Relaxed surfaces of Li14Zn12N13 (P1)

Miller indices refer to the conventional cell with roughly a = 5.9 Å, b = 7.7 Å, c = 9.1 Å, alpha = 85.2°, beta = 109.1°, gamma = 75.0°. A slab's termination, or an adsorbate's site, needn't be the most stable one. Unless it was free, the lattice is the bulk crystal's, which may come from another functional.

A (12-2) slab (56 Li, 52 N and 48 Zn atoms), relaxed in r2SCAN with the first 78 atoms held:
156
Lattice="12.376 0 0 6.1914 10.7101 0 0 0 23.9663" pbc="T T F"
Li 11.463 3.374 9.849
Li 13.722 5.747 9.842
Li 10.534 6.524 9.832
Li 9.048 0.838 9.898
Li 5.675 1.561 9.937
Li 2.353 2.497 9.886
Li 8.12 4.115 9.887
Li 4.755 4.954 9.911
Li 7.148 7.41 9.905
Li 16.175 8.242 9.9
Li 12.791 9.096 9.945
Li 9.604 9.904 9.948
Li 6.19 10.701 9.928
N 7.171 0.291 10.582
N 3.772 1.119 10.567
N 12.849 1.934 10.611
N 9.526 2.754 10.598
N 6.179 3.571 10.602
N 2.849 4.403 10.594
N 11.908 5.207 10.648
N 8.574 6.029 10.591
N 5.231 6.863 10.599
N 14.265 7.704 10.589
N 10.947 8.469 10.577
N 7.627 9.325 10.62
N 16.669 10.161 10.613
Zn 1.921 0.563 11.285
Zn 10.953 1.403 11.291
Zn 7.593 2.198 11.297
Zn 4.262 2.994 11.298
Zn 13.336 3.869 11.331
Zn 10.024 4.673 11.306
Zn 6.676 5.485 11.316
Zn 15.662 6.321 11.3
Zn 12.349 7.119 11.294
Zn 9.093 7.942 11.272
Zn 5.707 8.762 11.326
Zn 14.747 9.639 11.286
Li 11.432 10.429 11.292
Li 7.055 0.255 12.645
Li 3.868 1.032 12.635
Li 12.857 1.918 12.708
Li 9.508 2.749 12.703
Li 6.124 3.604 12.747
Li 11.899 5.208 12.73
Li 8.572 6.056 12.7
Li 5.199 6.779 12.739
Li 14.254 7.715 12.688
Li 10.987 8.592 12.651
Li 7.645 9.332 12.689
Li 16.655 10.172 12.713
Li 2.937 4.411 12.75
N 1.907 0.536 13.393
N 10.94 1.37 13.401
N 7.598 2.211 13.391
N 4.28 2.977 13.379
N 13.336 3.833 13.422
N 10.002 4.668 13.416
N 6.696 5.509 13.384
N 15.672 6.337 13.37
N 12.374 7.151 13.414
N 9.05 7.972 13.4
N 5.704 8.788 13.405
N 14.75 9.621 13.396
N 11.433 10.425 13.45
Zn 8.995 0.828 14.102
Zn 5.682 1.627 14.097
Zn 2.426 2.449 14.075
Zn 11.416 3.27 14.129
Zn 8.08 4.146 14.089
Li 4.765 4.936 14.094
Zn 13.822 5.78 14.087
Zn 10.477 6.62 14.093
Zn 7.118 7.416 14.099
Zn 16.163 8.212 14.101
Zn 12.86 9.087 14.134
Zn 9.549 9.89 14.109
Zn 6.201 10.702 14.119
Li 10.947 1.362 6.948
Li 1.904 0.554 6.976
Li 7.611 2.195 6.984
Li 4.282 3.02 6.98
Li 13.245 3.928 7.019
Li 10.121 4.702 7.01
Li 6.666 5.463 6.99
Li 15.704 6.345 6.963
Li 12.344 7.028 7.015
Li 9.044 7.976 6.951
Li 5.74 8.793 6.993
Li 14.747 9.609 6.978
Li 11.426 10.434 7.004
N 9.047 0.817 7.806
N 5.707 1.643 7.822
N 2.369 2.482 7.807
N 11.416 3.246 7.784
N 8.086 4.11 7.824
N 4.773 4.939 7.821
N 13.849 5.79 7.788
N 10.436 6.616 7.77
N 7.135 7.421 7.823
N 16.19 8.249 7.821
N 12.848 9.071 7.824
N 9.521 9.897 7.82
N 6.201 10.696 7.83
Zn 12.833 1.927 8.425
Zn 9.546 2.749 8.419
Zn 2.847 4.42 8.422
Zn 8.587 6.047 8.417
Zn 5.235 6.865 8.448
Zn 14.256 7.69 8.448
Zn 16.667 10.165 8.449
Zn 7.147 0.275 8.481
Zn 3.789 1.11 8.474
Zn 6.18 3.545 8.484
Li 11.904 5.216 8.493
Zn 10.939 8.483 8.451
Zn 7.648 9.34 8.479
Li 4.309 3.101 15.426
Li 6.582 5.469 15.431
Li 15.774 6.259 15.417
Li 1.909 0.552 15.479
Li 7.582 2.216 15.476
Li 13.364 3.846 15.478
Li 9.987 4.681 15.49
Li 12.383 7.138 15.498
Li 9.032 7.968 15.493
Li 11.424 10.437 15.525
Li 10.884 1.177 15.561
Li 5.581 8.887 15.566
Li 14.944 9.658 15.577
N 0.037 0.013 16.27
N 9.003 0.853 16.268
N 5.706 1.653 16.33
N 2.379 2.487 16.31
N 11.413 3.302 16.315
N 8.079 4.126 16.309
N 13.792 5.747 16.313
N 10.46 6.588 16.318
N 7.136 7.422 16.315
N 16.182 8.189 16.272
N 12.852 9.047 16.337
N 9.53 9.891 16.326
N 4.764 4.933 16.368
Zn 7.164 0.273 16.785
Zn 3.805 1.138 16.798
Zn 12.834 1.906 16.766
Zn 9.505 2.721 16.767
Zn 6.171 3.578 16.841
Zn 2.878 4.404 16.831
Zn 11.898 5.208 16.81
Zn 8.525 6.038 16.795
Zn 5.216 6.864 16.804
Zn 14.326 7.669 16.762
Zn 10.948 8.509 16.825
Zn 7.595 9.356 16.783
Li 16.671 10.148 17.101

A (012) slab (42 Li, 39 N and 36 Zn atoms), relaxed in r2SCAN with the first 45 atoms held:
117
Lattice="5.9416 0 0 0.999 15.694 0 0 0 26.4964" pbc="T T F"
Li 5.965 9.348 11.014
N 1.987 5.862 11.147
Zn 3.952 2.407 11.17
N 4.964 7.545 11.404
Li 3.009 11.121 11.412
Zn 0.992 4.083 11.499
N 1.991 9.242 11.718
Li 5.854 12.741 11.704
Zn 3.965 5.742 11.778
N 4.963 10.895 12.004
Li 3.021 14.374 12.013
Zn 1.012 7.413 12.102
Li 4.956 0.465 12.251
N 1.938 12.628 12.328
Zn 3.973 9.113 12.367
Li 1.98 2.134 12.569
N 4.972 14.365 12.638
Zn 0.973 10.82 12.692
N 1.006 0.315 12.945
Li 4.941 3.811 12.899
Li 3.957 12.501 13.031
Li 1.995 5.495 13.184
N 3.96 2.024 13.257
Zn 0.979 14.189 13.301
Li 4.959 7.186 13.474
Zn 3.006 0.204 13.643
N 0.976 3.687 13.565
Li 2 8.88 13.784
N 3.969 5.372 13.874
Zn 5.945 1.859 13.967
Li 4.901 10.627 14.038
N 0.999 7.077 14.177
Zn 2.936 3.559 14.297
Li 2.043 12.262 14.34
N 3.963 8.75 14.473
Zn 5.948 5.26 14.583
Li 4.921 13.88 14.636
N 0.998 10.44 14.777
Zn 2.995 6.918 14.875
Li 2.007 15.6 14.997
N 3.97 12.113 15.13
Zn 5.936 8.659 15.154
Li 3.993 1.678 15.396
N 1.006 13.796 15.388
Zn 2.976 10.334 15.483
Li 4.091 3.305 6.711
Li 0.948 5.095 7.273
N 3.1 1.444 7.436
Li 3.792 6.59 7.519
N 5.901 3.169 7.74
Zn 1.907 2.961 7.833
N 2.938 4.709 7.92
Li 1.032 8.155 7.896
Zn 3.295 15.58 7.975
Li 3.946 9.934 8.129
Zn 4.907 1.554 8.179
N 5.854 6.436 8.345
Li 0.953 11.549 8.429
Zn 4.859 4.683 8.644
N 2.978 8.134 8.656
Li 3.981 13.077 8.797
Li 1.993 6.269 9.043
N 5.958 9.744 8.978
Li 6.852 14.766 9.072
Zn 4.922 7.971 9.243
N 2.969 11.417 9.301
Li 2.978 1.241 9.56
Zn 2.01 9.645 9.618
N 5.904 13.08 9.586
Li 0.181 2.812 9.744
N 2.933 14.773 9.677
Li 2.833 4.28 9.946
Zn 4.966 11.259 9.971
N 4.965 0.793 10.104
Li 5.985 6.032 10.343
Zn 1.907 12.898 10.262
Zn 4.957 14.671 10.529
N 1.973 2.494 10.606
Li 2.95 7.641 10.644
Zn 0.965 0.704 10.838
N 4.949 4.191 10.799
Zn 5.945 12.015 15.673
N 3.98 15.461 15.711
Li 0.884 3.248 15.757
N 5.952 1.43 15.96
Zn 2.989 13.67 16.047
N 2.872 3.12 16.343
Li 0.983 6.748 16.278
Zn 5.963 15.384 16.331
Li 3.972 8.394 16.556
Zn 1.983 1.335 16.7
N 6.11 4.921 16.759
Li 0.964 10.119 16.811
Li 4.784 3.28 16.855
Zn 2.246 4.863 16.906
N 2.945 6.705 16.994
Li 3.985 11.753 17.141
Zn 4.816 6.261 17.211
N 5.933 8.288 17.266
Li 0.966 13.416 17.416
N 2.975 9.954 17.645
Li 3.997 15.104 17.746
Zn 1.933 8.224 17.823
Li 5.927 1.41 17.896
N 5.947 11.591 17.948
Zn 4.964 9.824 18.126
N 2.969 13.277 18.214
Zn 1.982 11.539 18.436
Li 3.077 2.795 18.453
N 5.935 14.89 18.49
Li 5.793 4.155 18.675
Zn 4.94 13.179 18.739
N 2.012 0.914 18.788
Zn 1.948 14.956 18.923
N 4.956 2.544 19.094
Zn 4.017 0.87 19.287
Li 0.661 1.867 19.968

A (100) slab (28 Li, 26 N and 24 Zn atoms), relaxed in r2SCAN with the first 30 atoms held:
78
Lattice="7.6735 0 0 0.7676 9.0506 0 0 0 24.5617" pbc="T T F"
Zn 4.584 5.454 10.274
N 6.148 4.029 10.41
Li 7.686 2.606 10.497
Zn 3.822 8.778 10.708
N 5.355 7.355 10.824
Li 6.88 5.917 10.938
Zn 2.318 3.115 11.095
N 3.842 1.636 11.229
Li 5.368 0.188 11.327
Zn 1.523 6.367 11.503
N 3.055 4.963 11.588
Li 4.594 3.583 11.812
Zn 7.692 0.63 11.917
N 2.301 8.263 12.045
Li 3.829 6.763 12.183
N 0.792 2.534 12.445
Zn 6.937 3.959 12.379
Li 2.316 1.137 12.553
Zn 6.124 7.297 12.791
N 7.667 5.861 12.876
Li 1.629 4.457 12.99
Zn 4.631 1.582 13.18
N 6.157 0.128 13.279
Li 0.775 7.738 13.393
Li 3.839 4.896 13.58
N 5.416 3.426 13.682
Li 6.931 2 13.784
Zn 3.093 8.204 13.992
N 4.616 6.811 14.117
Li 6.045 5.319 14.181
Li 5.815 3.267 6.912
Li 7.435 6.723 6.872
N 6.984 4.793 7.033
Li 0.921 3.792 7.161
Zn 5.389 5.837 7.393
Zn 3.848 0.235 7.593
N 5.977 7.861 7.568
Li 6.105 0.658 7.908
N 4.61 2.064 7.903
Zn 3.533 3.664 8.121
Li 2.288 6.98 8.261
N 3.722 5.563 8.359
Zn 0.942 1.248 8.832
N 3.041 8.858 8.771
Li 4.437 7.38 8.883
N 1.598 3.119 9.031
Zn 7.393 4.726 8.969
Li 3.153 1.665 9.311
Zn 6.87 7.772 9.383
Li 2.149 5.061 9.552
N 0.709 6.451 9.617
Zn 5.43 2.241 9.792
N 6.941 0.732 9.896
Li 1.496 8.247 10.007
Zn 1.492 2.509 14.463
N 3.048 1.045 14.561
Li 5.389 8.617 14.589
Li 3.827 2.974 14.889
Zn 0.675 5.718 14.916
N 2.241 4.329 15.009
Li 3.144 6.068 15.162
Zn 6.883 0.123 15.292
N 1.545 7.723 15.481
Zn 6.14 3.399 15.621
N 7.66 1.967 15.752
Li 1.474 0.651 15.947
N 6.856 5.288 16.187
Zn 5.335 6.771 16.157
Zn 4.159 1.056 16.345
Li 0.659 3.793 16.455
N 6.158 8.61 16.488
Zn 3.333 4.248 16.752
N 4.662 2.847 16.903
Li 7.529 7.183 16.856
Zn 2.573 7.199 16.998
Li 6.292 1.522 17.296
N 3.898 6.008 17.349
Li 5.503 4.768 17.687
